Relaxed point defects in K2Zn3H8 (P4bm)

Each is one defect in a periodic cell, named by the atoms that it adds and removes. Nearby atoms may have rearranged, and its site needn't be the most stable one. Unless it was free, the lattice is the bulk crystal's, which may come from another functional.

One Zn vacancy (H64K16Zn23), relaxed in r2SCAN:
103
Lattice="-8.179 -8.179 0 8.179 -8.179 0 0 24.5371 10.54" pbc="T T T"
K -1.394 -2.557 0.034
K -1.083 -10.82 0.088
K 2.848 -9.725 0.09
K 5.341 -6.622 0.133
K 1.507 -13.797 0.225
K -5.181 -9.906 0.175
K 1.326 -5.424 0.152
H -0.122 0.108 0.511
H -2.701 -9.202 0.938
H -4.088 -4.38 0.946
H -0.142 -7.663 1.075
H 2.847 -7.292 1.11
H 7.007 -4.976 1.143
H 3.81 -4.335 1.062
H -1.132 -4.86 1.199
H -2.92 -0.798 1.19
H 1.227 -11.367 1.259
H 1.009 -2.907 1.29
H -0.219 0.099 1.252
H 2.626 0.537 1.434
Zn -4.125 -3.999 2.49
Zn 5.501 -0.572 2.453
H -3.191 -7.111 2.571
Zn -0.155 -7.601 2.654
Zn 3.831 -4.403 2.655
Zn -3.146 -1.054 2.741
Zn -5.339 0.902 2.682
Zn -1.322 3.13 2.731
Zn -1.195 -4.882 2.776
H -4.186 -2.377 2.827
Zn 3.328 0.527 2.841
Zn 1.123 -2.832 2.879
Zn 1.251 4.913 2.852
H 4.102 -1.111 3.213
H 6.923 -0.633 3.316
H 2.574 3.804 3.288
H -2.773 3.971 3.301
H -2.729 -4.487 3.428
H 2.646 -3.494 3.449
H -6.829 0.617 3.445
H -1.238 1.709 3.427
H -4.835 2.32 3.424
H -4.341 -0.091 3.526
H -0.11 4.048 3.467
H -0.808 -6.309 3.574
H -0.022 -3.961 3.565
H 0.922 -1.54 3.763
H -2.043 -1.043 3.843
H 1.191 6.179 3.784
H 2.879 0.994 4.256
K 1.015 2.317 5.254
K -1.125 5.776 5.341
K -2.839 1.42 5.389
K 5.236 1.686 5.409
K 1.388 10.705 5.428
K 3.061 6.393 5.465
K 7.108 5.658 5.567
K -5.376 6.71 5.577
H -1.182 3.234 6.404
H -4.124 4.01 6.424
H -2.96 7.367 6.422
H 0.087 -0.057 6.519
H 4.215 4.075 6.526
H 1.134 4.993 6.466
H 0.059 8.186 6.47
H 3.029 8.949 6.498
H -0.989 11.21 6.505
H 1.231 13.098 6.535
H 5.32 7.16 6.577
H -5.286 9.295 6.584
Zn 1.114 5.135 8.039
Zn -2.98 7.221 8.006
Zn 7.063 11.311 7.979
Zn 4.105 12.215 8.011
Zn 0.065 8.164 8.056
Zn 3.048 9.09 8.078
Zn -5.228 9.299 8.149
Zn -0.987 11.122 8.089
Zn -4.007 12.23 8.118
Zn 1.222 13.194 8.113
Zn 0.047 16.404 8.107
Zn -2.882 15.262 8.151
H 4.702 13.948 8.591
H -0.699 18.03 8.617
H 0.619 6.552 8.747
H 3.539 10.535 8.687
H -5.614 12.915 8.75
H 0.808 14.652 8.737
H -1.563 7.604 8.765
H -0.533 9.717 8.831
H -2.434 11.57 8.783
H 5.651 11.763 8.77
H -3.294 13.798 8.825
H 4.082 16.408 8.813
H -0.003 20.465 8.802
H 1.638 8.697 8.851
H -4.729 10.71 8.873
H 0.122 12.152 8.859
H 2.637 12.731 8.872
H -1.424 15.74 8.862
H -4.023 16.254 8.891
H 1.526 16.979 8.915
K -2.672 17.929 10.526
